Relaxed surfaces of BaVTeO6 (P-31c)

Miller indices refer to the conventional cell with roughly a = 5.3 Å, c = 11.6 Å. A slab's termination, or an adsorbate's site, needn't be the most stable one. Unless it was free, the lattice is the bulk crystal's, which may come from another functional.

A (10-10) slab (8 Ba, 48 O, 8 Te and 8 V atoms, net moment 1.2 μB), relaxed in r2SCAN:
72
Lattice="5.2013 0 0 -0.0085 11.4438 0 0 0 35.331" pbc="T T F"
Te -0.006 8.583 7.98
O 3.549 7.468 8.353
O 1.639 9.697 8.353
O 0.976 7.471 9.171
O 4.212 9.694 9.171
V 2.594 8.583 9.391
O 3.14 7.5 10.919
O 2.049 9.665 10.919
Ba 5.183 0.017 11.08
O 3.134 1.684 11.056
O 2.063 4.038 11.056
Ba 0.014 5.705 11.08
V 2.599 2.861 12.094
Te 2.594 8.583 12.419
O 1.029 1.808 12.613
O 4.168 3.914 12.613
O 1.043 7.479 12.714
O 4.146 9.687 12.714
O 3.645 7.485 13.619
O 1.544 9.681 13.619
O 3.681 1.757 13.72
O 1.516 3.965 13.72
Te -0.002 2.861 13.88
V -0.006 8.583 13.946
Ba 2.622 0.05 15.387
O 0.575 1.797 15.438
O 4.622 3.925 15.438
Ba 2.575 5.672 15.387
O 0.519 7.486 15.415
O 4.67 9.68 15.415
V -0.002 2.861 16.888
Te -0.006 8.583 16.93
O 3.656 1.758 17.209
O 1.541 3.964 17.209
O 3.627 7.487 17.215
O 1.562 9.679 17.215
O 1.031 1.765 18.116
O 4.166 3.957 18.116
O 1.051 7.48 18.122
O 4.138 9.686 18.122
Te 2.599 2.861 18.401
V 2.594 8.583 18.443
O 3.124 1.764 19.916
O 2.073 3.958 19.916
Ba 0.017 5.772 19.944
O 3.171 7.518 19.893
O 2.017 9.647 19.893
Ba 5.172 11.394 19.944
V 2.599 2.861 21.385
Te 2.594 8.583 21.451
O 1.076 7.478 21.611
O 4.112 9.687 21.611
O 1.048 1.763 21.712
O 4.149 3.959 21.712
O 3.648 1.757 22.617
O 1.549 3.965 22.617
O 3.626 7.53 22.718
O 1.563 9.636 22.718
Te -0.002 2.861 22.912
V -0.006 8.583 23.237
Ba 2.578 5.739 24.251
O 0.529 7.405 24.275
O 4.659 9.76 24.275
Ba 2.61 11.427 24.251
O 0.544 1.778 24.412
O 4.653 3.944 24.412
V -0.002 2.861 25.94
O 3.581 1.749 26.16
O 1.616 3.973 26.16
O 0.953 1.746 26.978
O 4.244 3.976 26.978
Te 2.599 2.861 27.351

A (10-12) slab (8 Ba, 48 O, 8 Te and 8 V atoms), relaxed in r2SCAN:
72
Lattice="5.2013 0 0 -0.0085 14.5671 0 0 0 28.6038" pbc="T T F"
O 0.475 5.29 7.838
O 2.978 12.676 7.919
O 4.155 0.7 8.042
O 1.624 7.891 8.018
O 4.253 8.517 8.557
O 1.632 1.267 8.67
Te 0.102 6.869 8.667
V 2.715 14.137 8.651
Ba 2.568 3.72 8.983
Ba 5.152 11.275 8.981
O 3.614 6.282 9.411
V 2.708 7.953 9.491
O 0.997 13.573 9.499
Te 0.059 0.676 9.589
O 2.094 9.814 9.982
O 4.772 2.541 10.057
O 3.682 14.213 10.234
O 1.043 6.939 10.264
O 3.253 8.099 11.299
O 4.215 10.902 11.406
O 0.6 0.854 11.464
O 1.644 3.654 11.468
Te 2.643 9.867 11.823
V 0.066 2.605 11.912
O 4.226 4.244 12.238
O 1.609 11.464 12.185
Ba 2.567 14.004 12.616
Ba 5.144 6.733 12.709
O 3.704 1.938 12.846
O 1.125 9.155 12.781
Te 2.662 3.547 13.116
V 0.048 10.768 13.076
O 3.714 9.673 13.439
O 1.109 2.494 13.55
O 4.66 12.513 13.603
O 2.099 5.333 13.657
O 0.51 10.773 14.947
O 3.15 3.593 15
O 1.5 13.612 15.053
O 4.096 6.433 15.165
V 2.562 5.338 15.528
Te 5.148 12.559 15.488
O 1.484 6.95 15.823
O 4.107 14.168 15.758
Ba 2.667 9.373 15.894
Ba 0.042 2.102 15.987
O 1 4.642 16.419
O 3.584 11.862 16.365
V 2.543 13.5 16.692
Te 5.168 6.239 16.781
O 2.017 0.684 17.139
O 0.965 12.452 17.135
O 3.596 5.204 17.198
O 4.557 8.007 17.305
O 1.566 9.166 18.34
O 4.128 1.893 18.369
O 3.038 13.565 18.547
O 0.516 6.292 18.621
Te 2.558 0.862 19.015
O 1.612 2.533 19.104
V 5.103 8.152 19.113
O 4.196 9.824 19.193
Ba 2.659 4.831 19.623
Ba 0.041 12.386 19.621
O 0.985 0.272 19.934
Te 2.508 9.237 19.937
V 5.095 1.969 19.953
O 3.558 7.589 20.047
O 3.664 0.838 20.562
O 0.986 8.215 20.586
O 4.832 3.429 20.685
O 2.134 10.816 20.765

A (10-11) slab (12 Ba, 72 O, 12 Te and 12 V atoms), relaxed in r2SCAN:
108
Lattice="10.4064 0 0 2.5955 12.2959 0 0 0 29.6695" pbc="T T F"
O 5.682 8.119 8.294
O 7.16 4.448 8.669
Te 5.227 6.411 8.733
Te 10.663 5.706 8.941
O 1.86 4.406 9.039
Ba 8.019 8.943 9.215
O 8.886 6.568 9.353
O 9.872 10.75 9.386
O 9.629 4.263 9.636
O 3.67 6.657 9.81
O 4.236 4.141 10.047
V 7.862 5.086 9.967
O 3.018 0.248 10.095
O 8.267 0.757 10.182
O 6.427 6.332 10.257
V 2.875 4.988 10.368
O 11.476 6.367 10.461
O 12.244 10.544 10.572
Ba 10.531 2.087 10.693
V 10.595 11.501 10.663
Ba 5.453 1.943 10.962
O 6.735 10.22 11.036
O 7.414 3.708 11.155
V 5.369 11.578 11.379
O 1.987 3.692 11.529
O 4.318 9.973 11.649
O 8.988 11.924 11.703
O 9.144 9.259 11.805
O 8.536 5.746 12.009
O 3.762 12.293 11.961
O 3.163 5.674 12.199
Te 2.641 10.675 12.308
Te 7.97 10.503 12.491
Ba 5.052 7.459 12.588
O 11.431 11.611 12.587
O 6.486 12.026 12.66
Ba 10.58 7.28 12.798
O 4.221 3.054 12.996
O 9.493 3.092 12.964
Te 7.938 4.269 12.978
O 2.261 8.982 13.137
Te 2.648 4.162 13.274
O 6.828 2.738 13.569
O 6.295 5.132 13.604
O 6.95 9.201 13.552
O 1.625 2.713 14.023
O 1.124 5.083 14.052
O 3.139 11.008 14.176
O 8.473 10.976 14.239
V 5.378 3.68 14.397
V 10.393 3.621 14.607
O 8.844 4.743 14.64
Ba 7.873 0.407 14.697
O 3.784 4.787 14.684
Ba 2.541 0.354 14.972
O 4.165 8.314 15.029
O 9.225 8.27 14.985
V 2.616 9.436 15.062
V 7.63 9.377 15.272
O 4.536 2.081 15.431
O 9.87 2.049 15.493
O 11.885 7.974 15.618
O 11.384 10.344 15.647
O 6.059 3.856 16.118
O 6.714 7.925 16.065
O 6.181 10.319 16.1
Te 10.361 8.895 16.396
O 10.747 4.075 16.532
Te 5.071 8.788 16.692
O 3.516 9.965 16.705
O 8.788 10.003 16.673
Ba 2.428 5.776 16.871
O 6.523 1.031 17.009
O 1.578 1.446 17.082
Ba 7.957 5.598 17.082
Te 5.039 2.554 17.178
Te 10.368 2.382 17.361
O 9.846 7.382 17.471
O 9.247 0.764 17.709
O 4.473 7.31 17.66
O 3.865 3.798 17.864
O 4.021 1.133 17.966
O 8.69 3.084 18.021
O 11.022 9.365 18.141
V 7.64 1.479 18.29
O 5.594 9.349 18.515
O 6.274 2.837 18.634
Ba 7.556 11.114 18.708
V 2.414 1.556 19.007
Ba 2.478 10.97 18.977
O 0.765 2.513 19.097
O 1.533 6.69 19.208
V 10.134 8.069 19.302
O 6.581 6.725 19.413
O 2.146 0.004 19.488
O 7.395 0.513 19.575
O 8.773 8.916 19.623
V 5.147 7.97 19.703
O 9.339 6.4 19.86
O 3.38 8.794 20.034
O 3.137 2.307 20.283
O 4.123 6.489 20.317
Ba 4.99 4.114 20.454
O 11.149 8.651 20.63
Te 2.346 7.351 20.728
Te 7.782 6.645 20.936
O 5.849 8.609 21
O 7.327 4.938 21.375

A (11-24) slab (12 Ba, 72 O, 12 Te and 12 V atoms), relaxed in r2SCAN:
108
Lattice="9.0133 0 0 0 15.4711 0 0 0 26.1206" pbc="T T F"
O 4.574 6.338 7.7
O 4.438 14.071 7.7
O 2.23 3.983 7.967
O 6.78 11.714 7.967
O 7.283 4.299 8.075
O 1.731 12.033 8.075
O 1.976 6.9 8.238
O 7.035 14.634 8.238
Ba 4.274 1.692 8.382
O 7.034 7.189 8.433
Ba 4.738 9.43 8.382
O 1.98 14.926 8.433
V 3.062 5.303 8.483
V 5.95 13.036 8.484
Te 6.042 5.509 8.61
Te 2.97 13.244 8.612
O 4.655 4.263 9.082
O 4.358 11.999 9.087
O 8.903 0.849 9.767
O 0.109 8.585 9.769
Ba 0.132 3.541 10.029
Ba 8.882 11.277 10.03
Te 7.432 15.065 10.05
O 6.135 1.038 10.088
Te 1.581 7.33 10.051
O 2.877 8.774 10.088
O 2.615 1.329 10.242
V 7.622 7.486 10.181
O 6.397 9.062 10.242
V 1.39 15.223 10.18
O 2.657 5.685 10.264
O 6.358 13.419 10.264
O 6.331 5.927 10.418
O 2.68 13.663 10.419
O 0.007 6.238 10.464
O 9.006 13.974 10.464
O 4.507 2.568 11.786
O 4.506 10.303 11.787
O 1.859 7.603 11.965
O 7.154 15.339 11.965
O 1.654 0.034 12.059
V 5.972 1.35 12.052
Te 2.966 1.453 12.145
O 7.225 2.829 12.065
O 7.358 7.768 12.059
V 3.041 9.086 12.053
Te 6.047 9.187 12.146
O 1.788 10.564 12.066
O 1.781 2.995 12.191
Ba 4.419 5.248 12.204
O 7.233 10.728 12.191
Ba 4.595 12.984 12.203
O 4.411 0.212 12.406
O 4.602 7.946 12.407
O 8.918 4.304 13.714
O 0.096 12.039 13.715
O 6.287 1.523 13.929
Ba 0.088 7.003 13.917
O 2.726 9.256 13.93
Ba 8.925 14.738 13.917
Te 7.472 3.063 13.974
Te 1.541 10.798 13.976
O 2.719 1.687 14.054
V 1.466 3.165 14.068
O 6.162 4.483 14.061
O 6.295 9.422 14.056
V 7.548 10.9 14.069
O 2.853 12.217 14.062
O 2.647 4.647 14.155
O 6.366 12.383 14.156
O 0 1.948 14.333
O 0 9.683 14.335
O 4.5 6.013 15.656
O 7.189 6.324 15.703
O 4.514 13.748 15.657
O 1.826 14.059 15.702
O 7.123 3.188 15.878
V 5.898 4.764 15.94
O 1.85 6.565 15.857
O 1.892 10.922 15.879
V 3.116 12.499 15.94
O 7.162 14.303 15.856
O 1.629 3.476 16.032
O 7.385 11.213 16.033
Ba 4.638 0.974 16.09
Te 2.926 4.92 16.07
Ba 4.374 8.71 16.091
Te 6.088 12.657 16.071
O 4.398 3.666 16.352
O 4.617 11.402 16.354
O 0.149 0.251 17.034
O 8.865 7.988 17.039
Te 7.478 6.742 17.51
Te 1.537 14.477 17.509
V 1.444 6.947 17.638
V 7.57 14.686 17.637
Ba 8.782 2.821 17.738
O 6.486 5.062 17.688
Ba 0.233 10.559 17.739
O 2.526 12.796 17.687
O 2.531 5.35 17.882
O 6.484 13.088 17.883
O 2.776 0.218 18.045
O 6.237 7.952 18.046
O 6.74 0.537 18.153
O 2.276 8.268 18.154
O 8.945 5.912 18.42
O 0.068 13.651 18.421

A (11-23) slab (20 Ba, 120 O, 20 Te and 20 V atoms, net moment 0.2 μB), relaxed in r2SCAN:
180
Lattice="9.0133 0 0 0 27.7103 0 0 0 26.5402" pbc="T T F"
O 2.164 7.13 7.807
O 1.918 21.078 7.812
O 4.597 23.118 7.843
O 1.987 2.553 8.049
Ba 0.415 5.003 7.968
O 8.947 9.48 8.029
O 6.235 7.446 8.093
O 7.127 21.137 8.261
V 1.421 8.348 8.636
Te 3.073 22.204 8.62
O 4.276 3.879 8.747
O 2.535 9.928 8.677
O 2.211 23.946 8.749
Te 7.455 8.559 8.837
V 6.03 22.17 8.833
O 6.913 23.907 8.843
O 6.559 10.278 8.946
O 6.759 14.599 9.03
Ba 4.739 25.78 8.959
Te 6.008 1.794 9.122
Ba 8.695 12.287 9.136
O 6.664 0.066 9.155
O 8.859 7.276 9.165
O 0.106 16.92 9.157
V 3.049 2.882 9.255
O 2.756 14.777 9.301
O 4.511 21.12 9.289
O 4.173 1.294 9.366
O 7.555 4.157 9.547
O 6.498 17.397 9.721
O 1.909 4.403 9.829
V 7.585 15.814 9.757
Ba 0.173 19.997 9.822
Ba 4.365 6.324 9.951
Te 1.535 15.936 9.968
O 2.622 17.56 9.966
O 0.112 14.668 10.196
O 1.904 8.347 10.437
O 4.382 11.317 10.443
O 2.426 22.203 10.43
O 0.03 25.11 10.429
Te 2.943 10.027 10.539
V 1.523 23.903 10.528
O 7.14 8.669 10.7
O 6.292 22.405 10.674
O 8.982 22.685 10.656
Te 7.524 23.915 10.673
O 4.522 8.918 10.797
V 5.931 10.239 10.754
O 1.608 11.454 10.766
O 2.829 25.348 10.797
O 6.429 2.2 10.925
O 7.019 11.826 11.033
O 6.318 25.42 10.951
Ba 4.7 13.867 11.109
O 2.816 2.592 11.186
V 7.622 3.888 11.187
Ba 8.703 27.701 11.182
O 0.11 2.673 11.415
O 4.605 18.853 11.498
O 7.177 15.922 11.562
Te 6.085 17.585 11.576
Te 1.542 3.961 11.685
O 0.002 5.123 11.68
O 6.176 5.199 11.659
V 3.127 17.723 11.714
O 1.725 16.172 11.808
O 7.344 19.064 11.786
O 4.516 16.44 11.883
O 1.832 19.252 11.927
O 2.763 5.436 12.025
Ba 4.343 21.44 12.187
Ba 0.131 7.739 12.35
O 2.603 9.991 12.427
O 1.829 23.833 12.411
O 6.163 10.25 12.648
O 7.322 23.982 12.611
O 4.472 26.564 12.614
V 1.372 11.517 12.678
O 8.987 12.799 12.658
Te 2.995 25.342 12.731
V 5.986 25.345 12.847
O 8.866 10.396 12.904
O 4.528 24.139 12.904
O 1.645 26.725 12.903
Ba 4.627 1.515 12.97
Te 7.408 11.706 12.965
O 2.698 13.023 12.971
O 7.114 26.9 13.038
O 7.224 3.58 13.26
O 6.296 13.208 13.28
O 6.406 17.598 13.502
O 1.808 3.764 13.569
Te 6.112 5.081 13.575
O 4.654 6.391 13.637
Ba 8.893 15.273 13.57
O 2.861 17.773 13.637
O 8.992 20.359 13.636
V 7.534 19.153 13.693
Te 1.511 19.155 13.809
O 4.533 3.988 13.882
V 3.135 5.27 13.863
O 7.357 6.538 13.892
O 0.035 17.934 13.926
O 6.198 20.516 13.929
O 1.903 6.796 14.113
O 2.678 20.665 14.129
Ba 4.376 9.048 14.19
Ba 0.163 23.057 14.354
O 1.743 11.352 14.515
O 2.674 25.246 14.613
O 9.004 0.347 14.658
O 2.782 0.616 14.732
O 6.176 25.434 14.754
V 1.38 26.774 14.827
O 7.344 11.588 14.881
O 4.505 11.664 14.861
Te 2.965 12.826 14.856
O 6.343 0.865 14.978
O 8.915 25.645 15.043
Te 7.435 26.912 14.964
O 4.397 14.114 15.125
Ba 8.82 2.92 15.432
V 5.897 12.899 15.353
O 1.69 14.196 15.354
Ba 4.817 16.797 15.358
O 6.501 4.961 15.507
O 7.091 14.588 15.616
O 7.202 19.078 15.59
O 8.998 7.869 15.743
O 1.677 19.15 15.743
O 2.899 5.333 15.774
V 7.589 6.548 15.786
O 6.38 8.118 15.84
Te 5.996 20.583 15.867
O 4.538 21.813 15.884
O 7.227 22.093 15.866
Te 1.564 6.76 16.001
V 2.984 20.594 16.012
O 0.125 5.47 16.097
O 2.603 8.44 16.104
O 4.477 19.387 16.111
O 2.081 22.295 16.11
O 4.394 2.119 16.344
Te 2.972 0.851 16.572
Ba 0.141 10.463 16.589
O 1.884 26.938 16.575
O 2.598 12.384 16.712
Ba 4.334 24.501 16.718
V 5.935 0.974 16.783
O 7.022 27.101 16.82
O 5.965 12.63 16.993
O 1.751 2.01 17.239
O 0.334 15.493 17.174
V 1.458 13.905 17.285
O 9.009 23.377 17.251
Ba 4.825 4.501 17.404
O 4.661 9.512 17.375
Te 7.512 14.993 17.419
O 6.856 16.721 17.385
O 4.401 27.578 17.384
O 6.761 2.188 17.51
O 6.961 6.509 17.594
Ba 8.781 18.718 17.582
Te 6.065 8.229 17.703
O 6.607 20.591 17.697
V 7.49 22.328 17.707
O 0.231 12.908 17.793
O 2.296 20.552 17.792
O 1.972 6.859 17.863
V 3.086 8.439 17.905
Te 1.434 22.294 17.921
O 6.393 23.361 18.279
O 7.285 9.341 18.448
O 4.573 7.307 18.511
O 2.519 14.235 18.491
Ba 4.091 11.784 18.572
O 2.343 9.657 18.734
O 8.923 21.379 18.697
O 2.589 23.419 18.728
